Relaxed structures: Pna21 ZnSiN2(100) on P63mc ZnO(10-10)

1 cell of ZnSiN2(100) on 2 of ZnO(10-10), with [001] along [0001]; the film is strained by +3.6% and +3.5% in the plane and −1.9% along its normal. The learned potential PET-MAD placed the film on the substrate, for up to three pairs of terminations. DFT then relaxed up to 6 Å on each side of the interface, with the rest of the substrate held and the rest of the film rigid, and the same atoms of each slab alone.

The interface (28 N, 32 O, 14 Si and 46 Zn atoms), relaxed in r2SCAN+rVV10:
120
Lattice="0 5.2019 0 -6.4641 0 0 0 0 51.84" pbc="T T F"
O -4.851 3.217 6.657
O -1.619 3.217 6.657
Zn -4.855 5.027 6.981
Zn -1.623 5.027 6.981
Zn -3.235 2.608 7.459
Zn -0.003 2.608 7.459
O -3.239 0.644 7.586
O -0.007 0.644 7.586
O -3.233 3.235 9.415
O -0.001 3.235 9.415
Zn -3.233 5.194 9.488
Zn -0.002 5.194 9.488
Zn -4.849 2.624 10.333
Zn -1.617 2.624 10.333
O -4.849 0.644 10.364
O -1.617 0.644 10.364
Zn -4.848 0.002 12.219
Zn -1.616 0.002 12.219
O -4.848 3.228 12.219
O -1.616 3.228 12.219
O -3.232 0.627 13.152
O 0 0.627 13.152
Zn -3.232 2.603 13.152
Zn 0 2.603 13.152
Zn -3.232 0.002 15.018
Zn 0 0.002 15.018
O -3.232 3.228 15.018
O 0 3.228 15.018
O -4.848 0.627 15.951
O -1.616 0.627 15.951
Zn -4.848 2.603 15.951
Zn -1.616 2.603 15.951
Zn -4.848 0.002 17.817
Zn -1.616 0.002 17.817
O -4.848 3.228 17.817
O -1.616 3.228 17.817
O -3.232 0.627 18.75
O 0 0.627 18.75
Zn -3.232 2.603 18.75
Zn 0 2.603 18.75
Zn -3.232 0.002 20.616
Zn 0 0.002 20.616
O -3.232 3.228 20.616
O 0 3.228 20.616
O -4.848 0.627 21.549
O -1.616 0.627 21.549
Zn -4.848 2.603 21.549
Zn -1.616 2.603 21.549
Zn -1.614 0.006 23.422
O -4.839 3.227 23.396
O -1.625 3.231 23.413
Zn -4.847 5.193 23.401
Zn -6.457 2.597 24.308
Zn -3.24 2.599 24.344
O -6.445 0.623 24.356
O -3.249 0.624 24.353
O -6.419 3.239 26.14
O -3.274 3.226 26.202
Zn -3.216 5.193 26.203
Zn -0.011 5.2 26.215
O -1.621 0.671 27.039
Zn -1.598 2.648 27.127
Zn -4.866 2.732 27.222
O -4.806 0.618 27.349
N -1.503 3.282 28.948
Si -4.922 0.148 28.988
Zn -1.628 0.081 28.963
N -5.08 3.581 29.037
N -6.312 0.993 29.606
Si -0.06 2.768 29.725
N -3.464 0.653 29.821
Zn -3.255 2.757 29.762
N -0.169 3.259 31.409
Si -3.258 0.171 31.514
Zn -0.04 0.162 31.496
N -3.07 3.61 31.647
N -1.838 1.007 32.143
Zn -4.849 2.767 32.326
Si -1.641 2.781 32.264
N -4.692 0.668 32.416
N -1.456 3.275 33.931
Zn -1.638 0.178 34.039
Si -4.881 0.175 34.088
N -5.052 3.601 34.198
N -6.301 1.005 34.717
Si -0.015 2.776 34.83
Zn -3.265 2.779 34.884
N -3.441 0.668 34.992
N -0.208 3.272 36.495
Zn -0.033 0.178 36.6
Si -3.251 0.174 36.657
N -3.069 3.605 36.764
N -1.823 0.997 37.287
Zn -4.868 2.779 37.448
Si -1.649 2.773 37.396
N -4.691 0.677 37.554
N -1.456 3.275 39.061
Si -4.881 0.175 39.219
Zn -1.638 0.178 39.17
N -5.052 3.601 39.329
N -6.301 1.005 39.847
Zn -3.265 2.779 40.015
Si -0.015 2.776 39.961
N -3.441 0.668 40.123
N -0.203 3.276 41.641
Si -3.251 0.195 41.797
Zn -0.043 0.192 41.753
N -3.069 3.611 41.898
N -1.826 1.018 42.398
Zn -4.831 2.747 42.483
Si -1.661 2.767 42.5
N -4.716 0.647 42.654
N -1.46 3.3 44.211
Si -4.806 0.221 44.402
Zn -1.666 0.193 44.469
N -5.021 3.621 44.519
Si -6.41 2.663 44.695
N -6.304 1.021 44.873
Zn -3.299 2.591 44.975
N -3.397 0.707 45.189

The strained slab of Pna21 ZnSiN2(100) alone (28 N, 14 Si and 14 Zn atoms), relaxed in r2SCAN+rVV10:
56
Lattice="0 5.2019 0 -6.4641 0 0 0 0 30.24" pbc="T T F"
N -1.502 3.308 6.958
Zn -1.601 5.197 7.175
N -5.058 3.619 7.26
Si -4.951 0.059 7.439
N -6.335 1.02 7.622
Zn -3.233 2.788 7.673
Si -0.09 2.818 7.735
N -3.438 0.692 7.933
N -0.176 3.236 9.488
Si -3.234 0.157 9.642
Zn -0.067 0.129 9.662
N -3.064 3.612 9.748
N -1.824 1.003 10.245
Si -1.641 2.786 10.347
Zn -4.847 2.777 10.384
N -4.691 0.662 10.502
N -1.452 3.264 12.025
Zn -1.633 0.168 12.133
Si -4.877 0.165 12.182
N -5.048 3.591 12.292
N -6.297 0.994 12.81
Si -0.011 2.766 12.924
Zn -3.261 2.768 12.978
N -3.437 0.658 13.086
N -0.204 3.262 14.589
Zn -0.029 0.167 14.694
Si -3.247 0.163 14.751
N -3.065 3.595 14.858
N -1.819 0.987 15.38
Zn -4.864 2.769 15.542
Si -1.645 2.763 15.49
N -4.687 0.666 15.647
N -1.452 3.264 17.155
Si -4.877 0.165 17.312
Zn -1.633 0.168 17.264
N -5.048 3.591 17.422
N -6.297 0.994 17.941
Zn -3.261 2.768 18.108
Si -0.011 2.766 18.054
N -3.437 0.658 18.216
N -0.199 3.265 19.734
Zn -0.039 0.182 19.846
Si -3.247 0.184 19.89
N -3.065 3.6 19.992
N -1.822 1.007 20.491
Zn -4.827 2.736 20.577
Si -1.657 2.756 20.594
N -4.712 0.636 20.748
N -1.456 3.289 22.305
Si -4.802 0.21 22.496
Zn -1.662 0.182 22.563
N -5.017 3.61 22.612
Si -6.406 2.652 22.789
N -6.3 1.01 22.967
Zn -3.295 2.58 23.069
N -3.393 0.697 23.282
